Relaxed crystal structures

BiAs (R3m), relaxed in rev-vdW-DF2:
{"group": "R3m", "cell": {"a": 4.217, "c": 11.023}, "sites": [["Bi", "3a", 0, 0, 0], ["As", "3a", 0, 0, 0.4663]]}
